Relaxed surfaces of MgMnSiO4 (Imma)

Miller indices refer to the conventional cell with roughly a = 5.8 Å, b = 5.8 Å, c = 8.5 Å. A slab's termination, or an adsorbate's site, needn't be the most stable one. Unless it was free, the lattice is the bulk crystal's, which may come from another functional.

A (110) slab (12 Mg, 12 Mn, 48 O and 12 Si atoms), relaxed in r2SCAN with the first 30 atoms held:
84
Lattice="8.1097 0 0 0 8.658 0 0 0 26.4827" pbc="T T F"
Mg 7.149 0.926 11.214
Mg 3.094 5.255 11.214
O 3.978 2.171 12.083
O 8.033 6.5 12.083
Mn 4.126 0 12.228
O 2.087 0.43 12.239
Si 2.098 2.164 12.228
O 2.109 3.899 12.217
Mn 0.071 4.329 12.228
O 6.142 4.759 12.239
Si 6.153 6.493 12.228
O 6.164 8.228 12.217
O 0.218 2.158 12.373
O 4.273 6.487 12.373
Mg 5.157 3.403 13.241
Mg 1.102 7.732 13.241
O 1.986 2.158 14.11
O 6.04 6.487 14.11
O 0.117 0.43 14.244
O 4.172 4.759 14.244
Mn 6.188 0 14.255
Si 0.106 2.164 14.255
O 0.095 3.899 14.266
Mn 2.133 4.329 14.255
Si 4.161 6.493 14.255
O 4.15 8.228 14.266
O 6.336 2.171 14.4
O 2.281 6.5 14.4
Mg 3.165 0.926 15.268
Mg 7.22 5.255 15.268
O 6.167 3.679 7.748
Mg 7.743 4.844 7.843
O 1.854 7.771 7.842
O 6.169 0.538 7.94
O 1.71 4.861 7.904
Mn 0.041 0.005 8.008
Mn 4.171 4.202 8.034
Si 6.212 2.111 8.443
O 3.938 6.23 8.377
Si 2.301 6.34 8.417
O 7.514 6.642 8.436
O 4.305 2.227 8.458
O 7.95 2.164 8.547
Mg 5.24 7.722 8.951
Mg 1.198 3.331 9.308
O 8.019 4.757 10.015
Mn 2.08 0.001 10.065
O 4.115 0.358 10.135
O 1.832 6.392 10.054
Si 7.925 6.566 10.126
Si 4.084 2.128 10.182
O 5.939 2.185 10.199
O 4.028 3.938 10.158
Mn 5.982 4.394 10.232
O 0.057 8.271 10.175
O 2.263 2.123 10.381
O 6.168 6.524 10.47
O 0.091 2.195 16.013
O 3.996 6.452 16.102
Mn 0.277 0.065 16.251
O 6.202 3.942 16.308
O 2.144 4.687 16.348
O 0.32 6.514 16.283
Si 2.175 6.457 16.301
O 2.231 8.267 16.325
O 4.427 2.063 16.429
Si 6.444 2.237 16.357
Mn 4.179 4.33 16.418
O 6.35 0.428 16.467
Mg 5.061 7.66 17.175
Mg 1.019 3.393 17.532
O 6.419 6.493 17.936
O 6.855 2.313 18.047
Si 0.047 6.44 18.04
O 1.954 6.556 18.025
O 2.321 1.901 18.105
Si 3.958 2.011 18.066
Mn 2.088 8.531 18.449
Mn 6.218 4.334 18.475
O 0.09 4.867 18.543
O 4.549 0.532 18.579
Mg 6.626 0.515 18.64
O 4.405 3.442 18.641
O 0.092 8.008 18.735

A (110) slab (12 Mg, 12 Mn, 48 O and 12 Si atoms, net moment 2.1 μB), relaxed in r2SCAN with the first 28 atoms held:
84
Lattice="8.1097 0 0 0 8.658 0 0 0 25.6144" pbc="T T F"
Mg 3.165 0.926 11.214
Mg 7.22 5.255 11.214
O 8.103 2.171 12.083
O 4.048 6.5 12.083
Mn 0.141 0 12.228
O 6.213 0.43 12.239
Si 6.224 2.164 12.228
O 6.235 3.899 12.217
Mn 4.196 4.329 12.228
O 2.158 4.759 12.239
Si 2.169 6.493 12.228
O 2.18 8.228 12.217
O 4.344 2.158 12.373
O 0.289 6.487 12.373
Mg 1.173 3.403 13.241
Mg 5.228 7.732 13.241
O 6.111 2.158 14.11
O 2.056 6.487 14.11
O 4.242 0.43 14.244
O 0.188 4.759 14.244
Mn 2.204 0 14.255
Si 4.232 2.164 14.255
O 4.221 3.899 14.266
Mn 6.259 4.329 14.255
Si 0.177 6.493 14.255
O 0.166 8.228 14.266
O 2.352 2.171 14.4
O 6.407 6.5 14.4
Mg 3.941 5.214 7.125
O 2.349 3.531 7.658
O 5.995 5.102 7.704
O 6.515 7.942 7.676
O 1.882 0.688 7.755
Mg 7.952 0.723 7.833
Mn 0.44 4.185 7.894
Mn 4.546 8.502 7.907
O 4.331 1.865 8.029
O 0.319 6.232 8.013
Si 2.716 2.041 8.264
O 7.453 2.516 8.337
Si 6.814 6.413 8.26
O 3.592 6.712 8.358
Mg 1.756 7.425 8.672
Mg 5.552 3.33 8.831
O 0.087 0.659 9.876
O 2.447 2.16 9.887
O 6.524 6.52 9.88
O 4.283 4.877 9.981
Si 7.849 2.294 10.131
O 0.212 3.912 10.124
Si 3.896 6.524 10.134
O 4.261 8.201 10.125
Mn 2.264 4.189 10.271
Mn 6.259 8.535 10.309
O 6.187 2.203 10.444
O 2.206 6.476 10.414
Mg 7.316 0.93 15.349
Mg 3.171 5.271 15.253
O 4.214 2.2 16.004
O 8.104 6.485 16.06
O 2.214 3.946 16.235
O 4.427 6.438 16.23
Si 2.391 2.217 16.328
O 6.305 4.677 16.279
Si 6.338 6.471 16.267
O 6.27 8.263 16.294
Mn 4.351 0.096 16.401
O 2.385 0.461 16.367
O 0.506 2.085 16.415
Mn 0.249 4.515 16.571
Mg 5.246 3.345 17.386
O 6.506 1.98 17.996
O 2.735 2.38 18.014
Si 4.229 6.335 17.966
O 6.052 6.499 18.002
Si 0.035 2.067 18.058
O 2.465 6.176 18.092
Mg 2.032 8.2 18.132
Mn 2.407 4.192 18.339
O 4.272 4.698 18.424
O 4.109 7.975 18.407
Mn 6.412 8.502 18.409
O 0.514 3.569 18.542
O 0.404 0.594 18.67

A (110) slab (12 Mg, 12 Mn, 48 O and 12 Si atoms, net moment 2 μB), relaxed in r2SCAN with the first 28 atoms held:
84
Lattice="8.1097 0 0 0 8.658 0 0 0 25.6144" pbc="T T F"
Mg 3.165 0.926 11.214
Mg 7.22 5.255 11.214
O 8.103 2.171 12.083
O 4.048 6.5 12.083
Mn 0.141 0 12.228
O 6.213 0.43 12.239
Si 6.224 2.164 12.228
O 6.235 3.899 12.217
Mn 4.196 4.329 12.228
O 2.158 4.759 12.239
Si 2.169 6.493 12.228
O 2.18 8.228 12.217
O 4.344 2.158 12.373
O 0.289 6.487 12.373
Mg 1.173 3.403 13.241
Mg 5.228 7.732 13.241
O 6.111 2.158 14.11
O 2.056 6.487 14.11
O 4.242 0.43 14.244
O 0.188 4.759 14.244
Mn 2.204 0 14.255
Si 4.232 2.164 14.255
O 4.221 3.899 14.266
Mn 6.259 4.329 14.255
Si 0.177 6.493 14.255
O 0.166 8.228 14.266
O 2.352 2.171 14.4
O 6.407 6.5 14.4
Mg 4.434 5.84 6.694
O 2.032 3.29 7.584
O 6.124 5.162 7.675
O 6.587 7.985 7.743
O 1.898 0.553 7.828
Mn 0.305 4.171 7.797
Mn 4.588 8.537 7.774
Mg 8.005 0.735 7.872
O 4.27 1.884 7.966
O 0.388 6.232 8.029
Si 2.658 1.973 8.26
O 7.324 2.501 8.332
Si 6.909 6.463 8.307
O 3.739 6.675 8.368
Mg 1.887 7.329 8.569
Mg 5.413 3.391 8.788
O 0.06 0.723 9.901
O 2.503 2.173 9.894
O 6.562 6.542 9.911
O 4.321 4.856 10.04
Si 7.761 2.332 10.072
O 0.18 3.917 10.1
Si 3.936 6.516 10.123
Mn 2.244 4.196 10.21
O 4.257 8.198 10.156
Mn 6.224 8.583 10.263
O 2.235 6.459 10.396
O 6.126 2.233 10.46
Mg 3.167 5.269 15.218
Mg 7.309 0.937 15.311
O 4.213 2.193 16.007
O 8.091 6.49 16.068
O 2.216 3.956 16.23
O 6.296 4.67 16.245
O 4.42 6.436 16.209
Si 6.331 6.475 16.242
Si 2.389 2.226 16.311
O 6.239 8.278 16.273
Mn 4.335 0.085 16.363
O 2.405 0.458 16.367
O 0.513 2.077 16.403
Mn 0.251 4.521 16.56
Mg 5.245 3.339 17.369
Si 4.229 6.334 17.942
O 6.511 1.982 17.985
Si 0.04 2.068 18.044
O 2.723 2.383 18.004
O 6.048 6.496 17.978
O 2.474 6.188 18.107
Mg 2.033 8.205 18.127
Mn 2.406 4.194 18.329
O 4.121 7.994 18.349
O 4.274 4.697 18.4
Mn 6.416 8.507 18.384
O 0.51 3.573 18.528
O 0.405 0.593 18.66

A (101) slab (12 Mg, 12 Mn, 48 O and 12 Si atoms), relaxed in r2SCAN with the first 36 atoms held:
84
Lattice="5.7842 0 0 0 10.3572 0 0 0 28.575" pbc="T T F"
O 4.338 0.911 11.685
O 1.446 6.089 11.685
O 0.207 3.874 11.912
O 2.685 3.874 11.912
O 3.099 9.053 11.912
O 5.577 9.053 11.912
O 1.446 1.63 12.157
O 4.338 6.809 12.157
Mg 4.338 4.903 12.587
Mg 1.446 10.082 12.587
Si 1.446 3.088 13.096
Si 4.338 8.267 13.096
Mg 4.338 1.274 13.604
Mg 1.446 6.452 13.604
O 1.446 4.547 14.035
O 4.338 9.725 14.035
O 0.207 2.303 14.28
O 2.685 2.303 14.28
O 3.099 7.481 14.28
O 5.577 7.481 14.28
O 1.446 0.088 14.507
O 4.338 5.266 14.507
Si 1.446 1.529 15.472
Mn 0 4.118 15.472
Mn 2.892 4.118 15.472
Si 4.338 6.707 15.472
Mn 0 9.297 15.472
Mn 2.892 9.297 15.472
O 1.446 2.97 16.436
O 4.338 8.148 16.436
O 0.207 0.755 16.663
O 2.685 0.755 16.663
O 3.099 5.933 16.663
O 5.577 5.933 16.663
O 4.338 3.689 16.909
O 1.446 8.868 16.909
O 1.851 0.769 7.448
O 1.537 4.807 7.386
O 4.744 5.947 7.448
O 4.429 9.985 7.386
Mg 1.573 2.764 7.829
Mg 4.465 7.942 7.829
Si 3.404 0.75 8.036
O 3.671 2.414 7.991
Si 0.512 5.929 8.036
O 0.778 7.593 7.991
Mg 3.501 4.63 8.167
Mg 0.607 9.81 8.167
O 3.19 0.265 9.618
O 0.298 5.444 9.618
O 1.423 3.144 9.747
O 4.316 8.323 9.747
O 5.777 0.118 9.847
O 2.885 5.296 9.848
Mn 0.01 1.998 10.711
Si 1.535 4.651 10.696
Mn 2.902 7.176 10.711
Si 4.427 9.829 10.696
Mn 2.941 2.067 10.755
Mn 0.049 7.246 10.755
Mg 4.313 1.684 17.249
Mg 1.421 6.863 17.251
Si 3.774 4.913 17.849
Si 0.881 10.092 17.849
Mg 1.886 2.507 18.468
Mg 4.778 7.685 18.469
O 2.398 4.472 18.63
O 5.29 9.651 18.629
O 1.712 0.41 19.068
O 3.774 2.046 19.083
O 4.604 5.588 19.068
O 0.881 7.221 19.084
O 0.412 2.908 19.715
O 3.302 8.085 19.712
Mn 0.704 4.99 19.779
Mn 3.596 10.168 19.777
Si 4.773 2.401 20.346
Si 1.88 7.58 20.347
Mn 3.489 5.098 20.831
Mn 0.599 10.28 20.832
O 4.791 0.933 21.081
O 1.9 6.112 21.084
O 4.263 3.5 21.378
O 1.373 8.681 21.376

A (001) slab (8 Mg, 8 Mn, 32 O and 8 Si atoms), relaxed in r2SCAN:
56
Lattice="5.6842 0 0 0 5.7842 0 0 0 31.636" pbc="T T F"
O 0.05 2.941 7.221
O 0.052 5.732 7.22
Si 0.051 4.337 7.916
Mg 0.051 1.444 8.334
O 1.349 4.337 9.083
O 4.437 4.338 9.083
Mn 2.893 2.94 9.244
Mn 2.893 5.735 9.243
O 1.502 1.446 9.734
O 4.284 1.446 9.734
Mg 0.051 4.337 10.548
O 0.051 0.242 11.51
O 2.893 0.19 11.47
Si 1.49 1.446 11.464
Si 4.296 1.445 11.464
O 0.051 2.649 11.51
O 2.893 2.701 11.47
Mg 2.893 4.338 12.734
O 1.509 1.446 13.214
O 4.277 1.446 13.214
Mn 0.051 0.033 13.675
Mn 0.051 2.859 13.675
O 1.476 4.338 14.082
O 4.31 4.338 14.082
Mg 2.893 1.446 14.576
O 0.051 3.099 15.832
O 2.893 3.099 15.804
Si 1.472 4.338 15.818
Si 4.314 4.338 15.818
O 0.051 5.577 15.832
O 2.893 5.577 15.804
Mg 0.051 1.446 17.06
O 1.468 4.338 17.554
O 4.318 4.338 17.554
Mn 2.893 0.033 17.961
Mn 2.893 2.859 17.961
O 1.435 1.446 18.422
O 4.351 1.446 18.422
Mg 0.051 4.338 18.902
O 2.893 0.242 20.126
O 2.893 2.649 20.126
O 0.051 0.19 20.166
Si 1.454 1.445 20.172
Si 4.332 1.446 20.172
O 0.051 2.701 20.166
Mg 2.893 4.337 21.088
O 1.442 1.446 21.902
O 4.344 1.446 21.902
Mn 0.051 2.94 22.392
Mn 0.051 5.735 22.393
O 1.595 4.338 22.553
O 4.191 4.337 22.553
Mg 2.893 1.444 23.302
Si 2.893 4.337 23.72
O 2.892 2.941 24.415
O 2.894 5.732 24.416

A (110) slab (24 Mg, 24 Mn, 96 O and 24 Si atoms), relaxed in r2SCAN with the first 60 atoms held:
168
Lattice="8.658 0 0 0 16.2194 0 0 0 26.4827" pbc="T T F"
Mg 5.255 0.89 11.214
Mg 0.926 4.945 11.214
Mg 5.255 9 11.214
Mg 0.926 13.055 11.214
O 2.171 0.006 12.083
O 6.5 4.061 12.083
O 2.171 8.116 12.083
O 6.5 12.171 12.083
O 0.43 1.897 12.239
Si 2.164 1.886 12.228
O 3.899 1.875 12.217
Mn 4.329 3.913 12.228
Si 6.493 5.941 12.228
O 8.228 5.93 12.217
O 4.759 5.952 12.239
Mn 0 7.968 12.228
O 0.43 10.007 12.239
Si 2.164 9.996 12.228
O 3.899 9.985 12.217
Mn 4.329 12.023 12.228
O 8.228 14.04 12.217
O 4.759 14.062 12.239
Si 6.493 14.051 12.228
Mn 0 16.078 12.228
O 2.158 3.766 12.373
O 6.487 7.821 12.373
O 2.158 11.875 12.373
O 6.487 15.93 12.373
Mg 7.732 2.882 13.241
Mg 3.403 6.937 13.241
Mg 7.732 10.992 13.241
Mg 3.403 15.047 13.241
O 2.158 1.999 14.11
O 6.487 6.053 14.11
O 2.158 10.108 14.11
O 6.487 14.163 14.11
O 0.43 3.867 14.244
O 4.759 7.922 14.244
O 0.43 11.977 14.244
O 4.759 16.032 14.244
Mn 4.329 1.851 14.255
Si 2.164 3.878 14.255
O 3.899 3.889 14.266
Mn 0 5.906 14.255
Si 6.493 7.933 14.255
O 8.228 7.944 14.266
Mn 4.329 9.96 14.255
Si 2.164 11.988 14.255
O 3.899 11.999 14.266
Mn 0 14.015 14.255
Si 6.493 16.043 14.255
O 8.228 16.054 14.266
O 6.5 1.703 14.4
O 2.171 5.758 14.4
O 6.5 9.813 14.4
O 2.171 13.867 14.4
Mg 0.926 0.819 15.268
Mg 5.255 4.874 15.268
Mg 0.926 8.929 15.268
Mg 5.255 12.984 15.268
O 3.181 14.294 7.545
O 7.868 1.826 7.72
O 4.949 2.171 7.8
O 3.741 5.879 7.837
O 7.671 10.075 7.754
Mg 4.86 4.253 7.91
O 0.554 5.881 7.943
O 0.419 14.443 7.865
Mn 4.142 15.944 7.888
Mg 0.456 0.251 7.954
Mn 0.05 3.887 8.029
Mn 4.209 7.936 8.024
O 4.749 9.987 7.973
Mn 8.481 11.826 8.022
O 6.217 16.064 8.063
Si 6.365 1.472 8.321
Si 1.886 13.831 8.35
O 2.312 0.615 8.385
O 2.168 4.064 8.397
O 6.713 4.465 8.373
Si 2.134 5.855 8.437
Si 6.283 9.661 8.442
O 1.832 12.203 8.426
O 2.222 7.726 8.459
O 6.285 8.03 8.548
O 6.629 12.565 8.458
Mg 7.178 14.424 8.663
Mg 3.108 2.434 8.902
Mg 7.842 6.923 8.948
Mg 3.409 11.036 9.025
O 6.467 1.763 9.942
O 0.457 0.035 9.996
O 4.886 3.992 9.99
O 2.08 14.356 9.978
Si 6.583 4.294 10.07
Mn 0.04 10.023 10.119
O 6.395 10.27 10.052
O 4.699 12.136 10.107
Si 6.491 12.172 10.129
O 3.926 16.12 10.098
Si 2.188 0.084 10.157
O 8.248 3.921 10.175
Mn 4.358 6.045 10.216
O 2.183 6.067 10.18
O 0.408 7.998 10.151
Si 2.173 8.036 10.168
O 3.929 8.002 10.198
O 8.258 12.01 10.198
Mn 4.316 14.121 10.191
Mn 8.55 1.958 10.286
O 2.181 9.867 10.333
O 6.551 5.955 10.444
O 2.163 1.839 10.495
O 6.465 13.996 10.463
O 2.222 3.864 16.038
O 6.492 7.98 15.987
O 2.136 12.043 16.02
O 6.51 16.171 16.15
Mn 4.221 7.861 16.197
O 4.737 1.821 16.331
Si 6.502 1.783 16.314
O 8.258 1.818 16.285
Mn 0.029 3.774 16.267
O 6.512 3.752 16.303
O 3.919 5.898 16.307
Si 6.517 9.735 16.325
Mn 8.645 11.918 16.292
O 3.929 14.028 16.285
Si 2.254 5.525 16.412
O 8.255 9.918 16.384
O 0.37 13.902 16.375
Si 2.162 13.867 16.354
O 2.066 15.768 16.43
Mn 4.369 16.016 16.363
O 0.557 5.827 16.493
O 2.138 8.057 16.541
O 4.786 9.784 16.487
O 6.409 11.682 16.505
Mg 3.513 2.896 17.534
Mg 7.738 15.003 17.458
Mg 7.437 7.385 17.58
Mg 2.849 11.614 17.82
O 1.956 1.789 17.935
Si 1.954 0.158 18.041
O 6.551 2.093 18.023
Si 6.463 3.964 18.046
O 2.3 13.474 18.024
O 2.384 5.354 18.11
O 6.497 5.755 18.086
O 6.641 9.204 18.098
Si 6.215 12.207 18.133
O 6.161 13.836 18.056
Si 2.036 8.347 18.162
O 1.888 9.974 18.42
Mn 8.538 1.884 18.458
O 4.883 3.938 18.54
Mn 4.379 5.932 18.454
Mg 4.785 9.568 18.528
Mn 4.152 14.212 18.461
O 0.42 16.051 18.51
O 8.07 3.94 18.646
Mg 0.531 5.566 18.573
Mn 8.471 10.094 18.595
O 4.748 11.595 18.617
O 0.62 7.648 18.682
O 3.342 15.963 18.729
O 3.539 7.993 18.763
O 7.51 11.745 18.938
